Relaxed surfaces of GaInS3 (R3m)

Miller indices refer to the conventional cell with roughly a = 3.8 Å, c = 26.9 Å. A slab's termination, or an adsorbate's site, needn't be the most stable one. Unless it was free, the lattice is the bulk crystal's, which may come from another functional.

A (0001) slab (2 Ga, 2 In and 6 S atoms), relaxed in r2SCAN+rVV10 with the first 4 atoms held:
10
Lattice="3.7477 0 0 -1.8738 3.2456 0 0 0 29.4032" pbc="T T F"
In 1.874 1.082 11.929
S 0 0 13.222
S 0 2.164 16.181
Ga 1.874 1.082 17.111
S 0 0 7.128
Ga 0 2.164 8.087
S 0 2.164 10.282
S 1.874 1.082 19.307
In 0 0 20.961
S 0 2.164 22.229

A (11-20) slab (6 Ga, 6 In and 18 S atoms), relaxed in r2SCAN+rVV10:
30
Lattice="6.4912 0 0 2.1637 9.011 0 0 0 23.7092" pbc="T T F"
S 2.71 2.853 6.212
S 6.239 5.564 6.653
S 0.166 0.289 7.235
In 4.291 4.319 7.343
Ga 2.105 1.288 7.565
In 7.259 5.185 8.817
S 3.116 5.911 8.91
S 3.371 0.09 9.078
Ga 5.577 0.912 9.069
S 5.476 3.143 9.264
S 2.065 3.13 10.761
S 6.265 6.101 10.916
S 2.292 8.986 10.947
Ga 2.281 0.93 10.978
In 4.134 4.681 10.997
Ga 5.527 0.93 12.731
In 7.379 4.681 12.713
S 3.02 6.101 12.794
S 5.537 8.986 12.762
S 5.311 3.13 12.948
S 2.23 3.143 14.445
S 0.125 0.09 14.632
Ga 2.332 0.912 14.64
S 6.361 5.911 14.799
In 4.014 5.185 14.892
Ga 5.351 1.288 16.144
In 1.045 4.319 16.366
S 3.412 0.289 16.474
S 2.994 5.564 17.056
S 5.956 2.853 17.497

A (11-26) slab (7 Ga, 7 In and 21 S atoms), relaxed in r2SCAN+rVV10 with the first 11 atoms held:
35
Lattice="6.4912 0 0 2.1637 9.7592 0 0 0 27.0452" pbc="T T F"
S 2.164 1.444 11.838
S 5.409 7.58 12.361
In 4.327 2.935 12.458
Ga 7.573 8.439 12.718
S 6.491 4.129 12.954
S 5.409 0.725 13.568
S 2.164 6.861 14.091
In 1.082 2.215 14.188
Ga 4.327 7.72 14.448
S 3.246 3.409 14.685
S 2.164 0.005 15.298
S 2.787 2.849 7.349
S 0.18 0.066 7.363
Ga 2.107 0.919 8.027
S 6.44 5.141 8.792
In 4.443 3.785 8.896
S 5.496 9.007 9.021
Ga 7.72 9.73 9.291
S 5.553 1.986 10.266
In 0.955 3.918 10.66
S 2.229 8.188 10.711
S 3.274 4.731 10.926
Ga 4.351 9.139 11.077
S 5.445 6.228 15.835
In 4.255 1.453 15.934
Ga 7.66 6.942 16.188
S 6.412 2.733 16.453
S 7.708 9.076 16.848
S 2.263 5.649 17.632
Ga 4.205 6.689 17.738
In 0.867 1.057 18.024
S 3.224 1.705 18.303
In 6.551 9.354 19.081
S 4.965 7.552 19.558
S 6.373 0.445 20.155

A (1 0 -1 10) slab (6 Ga, 6 In and 18 S atoms), relaxed in r2SCAN+rVV10 with the first 14 atoms held:
30
Lattice="3.7477 0 0 0 14.0798 0 0 0 27.299" pbc="T T F"
S 0 8.847 11.324
In 1.874 7.188 11.625
Ga 1.874 1.413 11.798
S 0 14.066 11.82
S 0 5.324 12.173
S 1.874 11.341 13.401
In 0 9.682 13.703
S 1.874 2.48 13.898
Ga 0 3.907 13.875
S 1.874 7.818 14.251
S 0 13.835 15.479
In 1.874 12.176 15.78
S 0 4.974 15.975
Ga 1.874 6.4 15.952
S 0 3.495 7.089
S 0 0.121 7.828
In 1.874 1.87 7.832
S 1.874 6.359 9.196
In 0 4.705 9.307
Ga 0 12.865 9.673
S 1.874 11.637 9.849
S 1.874 2.915 10.17
S 0 10.301 16.448
In 0 0.986 17.621
Ga 0 8.701 17.963
S 1.874 7.327 18.104
S 1.874 2.38 18.175
S 1.874 13.064 18.635
Ga 1.874 11.085 19.365
S 0 9.851 20.029
